Relaxed structures from a DFT study of Sn on Ga's site next to interstitial F in InGaZnO4 (P2/m); Ga and Zn ordered in rows

They can include metastable forms, forms that only their symmetry keeps from distorting, and reference structures, such as a clean host or a free molecule. Many lattices were held, and may come from another functional. Learned potentials proposed many of the starting structures, and made any amorphous part.

A supercell with the defect (1 F, 23 Ga, 24 In, 96 O, 1 Sn and 24 Zn atoms, charge +1, net moment 1 μB), relaxed in HSE06:
169
Lattice="-6.6269 -7.6318 8.5523 -6.6422 7.5823 -8.6074 -3.3892 -9.5682 -8.6349" pbc="T T T"
O -9.996 -1.94 -14.99
Ga -8.41 -2.947 -14.681
O -13.344 -5.778 -12.845
O -6.724 -5.763 -12.816
O -8.408 -2.95 -12.781
O -10.012 -0.077 -12.802
O -10.014 -5.771 -12.707
O -11.663 -2.916 -12.695
O -8.306 2.809 -12.667
In -11.68 -4.832 -11.699
In -8.378 -4.835 -11.66
In -10.031 -1.974 -11.659
In -6.699 -1.972 -11.68
In -8.342 0.877 -11.693
O -11.712 -6.76 -10.726
O -6.726 -3.883 -10.68
O -8.369 -1.038 -10.685
O -8.382 -6.73 -10.579
O -10.032 -3.881 -10.561
Ga -6.858 -9.496 -8.682
Zn -3.509 -9.432 -8.669
Ga -14.98 -6.748 -8.651
Zn -11.637 -6.686 -8.746
Zn -5.068 -6.688 -8.699
Zn -6.695 -3.868 -8.693
Zn -8.351 -1.062 -8.702
F -6.445 5.791 -8.714
Ga -8.398 -6.695 -8.629
Ga -10.029 -3.87 -8.617
Ga -5.019 -1.057 -8.599
Ga -6.683 1.673 -8.642
Sn -8.238 4.762 -8.566
O -13.327 -7.679 -8.422
O -6.797 -7.654 -8.427
O -8.419 -4.831 -8.439
O -10.07 -2 -8.425
O -9.974 -7.641 -8.329
O -11.625 -4.784 -8.313
O -4.991 -4.771 -8.289
O -6.637 -1.94 -8.291
O -8.308 0.857 -8.286
O -6.698 3.473 -8.348
O -15.025 -6.774 -6.498
O -8.412 -6.717 -6.458
O -10.037 -3.89 -6.461
O -11.688 -1.038 -6.46
O -8.329 4.71 -6.455
O -6.82 -9.547 -6.371
O -3.404 -3.887 -6.428
O -5.043 -1.055 -6.434
O -6.7 1.749 -6.376
O -4.942 4.745 -6.37
O -13.402 -9.633 -6.318
O -9.967 -9.531 -6.341
O -11.592 -6.687 -6.348
O -4.979 -6.677 -6.336
O -13.246 -3.842 -6.341
O -6.622 -3.835 -6.336
O -8.27 -1.001 -6.31
O -9.907 1.895 -6.341
Ga -11.633 -4.811 -6.158
Zn -11.648 -10.554 -6.102
Ga -8.371 -10.508 -6.126
Zn -5.107 -10.44 -6.057
Zn -13.312 -7.651 -6.112
Ga -9.99 -7.657 -6.141
Ga -3.363 -7.635 -6.129
Ga -5.011 -4.798 -6.135
Zn -9.993 -1.963 -6.063
Ga -6.65 -1.958 -6.142
Ga -8.312 0.879 -6.136
Zn -6.713 -7.626 -6.043
Zn -8.339 -4.797 -6.043
Zn -3.334 -1.95 -6.049
Zn -4.979 0.878 -6.047
Zn -6.612 3.679 -6.037
O -8.378 -10.546 -4.19
O -9.991 -7.677 -4.203
O -11.632 -4.83 -4.216
O -5.018 -4.802 -4.189
O -13.291 -1.967 -4.209
O -6.646 -1.961 -4.197
O -8.33 0.905 -4.2
O -9.991 -13.377 -4.114
O -11.65 -10.536 -4.118
O -13.29 -7.694 -4.13
O -6.663 -7.63 -4.059
O -8.301 -4.789 -4.059
O -9.971 -1.947 -4.078
O -3.306 -1.92 -4.061
O -11.61 0.91 -4.094
O -4.966 0.938 -4.068
In -11.677 -12.446 -3.121
In -8.36 -12.431 -3.08
In -10.01 -9.587 -3.091
In -6.699 -9.563 -3.098
In -11.642 -6.747 -3.115
In -8.334 -6.711 -3.064
In -5.018 -6.7 -3.062
In -13.269 -3.893 -3.139
In -9.968 -3.864 -3.075
In -6.657 -3.847 -3.053
In -3.357 -3.847 -3.102
In -11.647 -1.013 -3.092
In -8.298 -1.005 -3.141
In -4.995 -0.981 -3.085
In -9.961 1.881 -3.137
In -6.648 1.87 -3.093
In -3.335 1.903 -3.076
O -11.71 -14.362 -2.131
O -6.709 -11.484 -2.096
O -8.363 -8.637 -2.085
O -10.014 -5.786 -2.08
O -3.362 -5.751 -2.072
O -11.631 -2.948 -2.082
O -5.001 -2.893 -2.068
O -6.68 -0.041 -2.094
O -8.332 -14.345 -1.986
O -10.017 -11.499 -1.977
O -11.66 -8.656 -1.988
O -5.029 -8.604 -1.952
O -13.304 -5.828 -2.017
O -1.667 -2.866 -1.972
O -9.946 -0.028 -2.021
O -3.353 0.004 -1.97
O -6.663 -5.742 -1.94
O -8.306 -2.866 -1.948
Ga -9.772 0.079 -0.184
Zn -6.683 -11.46 -0.116
Zn -8.326 -8.627 -0.108
Zn -9.966 -5.802 -0.101
Zn -3.348 -5.773 -0.09
Zn -11.576 -3.093 -0.089
Zn -5.014 -2.86 -0.085
Zn -6.622 0.011 -0.115
Ga -10.009 -11.505 -0.039
Ga -5.035 -8.609 -0.011
Ga -6.67 -5.75 -0.003
Ga -8.3 -2.88 -0.012
O -8.387 -12.456 0.16
O -10.031 -9.63 0.163
O -11.675 -6.82 0.159
O -5.062 -6.731 0.193
O -6.702 -3.864 0.189
O -8.3 -0.98 0.217
O -9.965 -15.195 0.254
O -6.626 -9.537 0.298
O -8.259 -6.695 0.295
O -9.864 -3.858 0.287
O -3.314 -3.82 0.308
O -4.975 -0.928 0.313
O -1.926 -0.84 0.273
O -11.205 -0.729 0.568
O -6.691 -5.755 2.136
O -8.339 -2.906 2.132
O -9.907 -5.724 2.232
O -8.251 -8.575 2.261
O -4.913 -2.82 2.256
Ga -6.642 -9.545 2.441
Ga -8.288 -6.689 2.428
Ga -9.935 -3.84 2.441
Zn -8.319 -12.417 2.503
Zn -4.99 -6.685 2.528
Zn -6.63 -3.823 2.536
Ga -3.324 -3.813 2.483
O -8.299 -6.675 4.371
In -8.302 -8.564 5.458
In -6.633 -5.717 5.509
O -6.668 -7.61 6.517
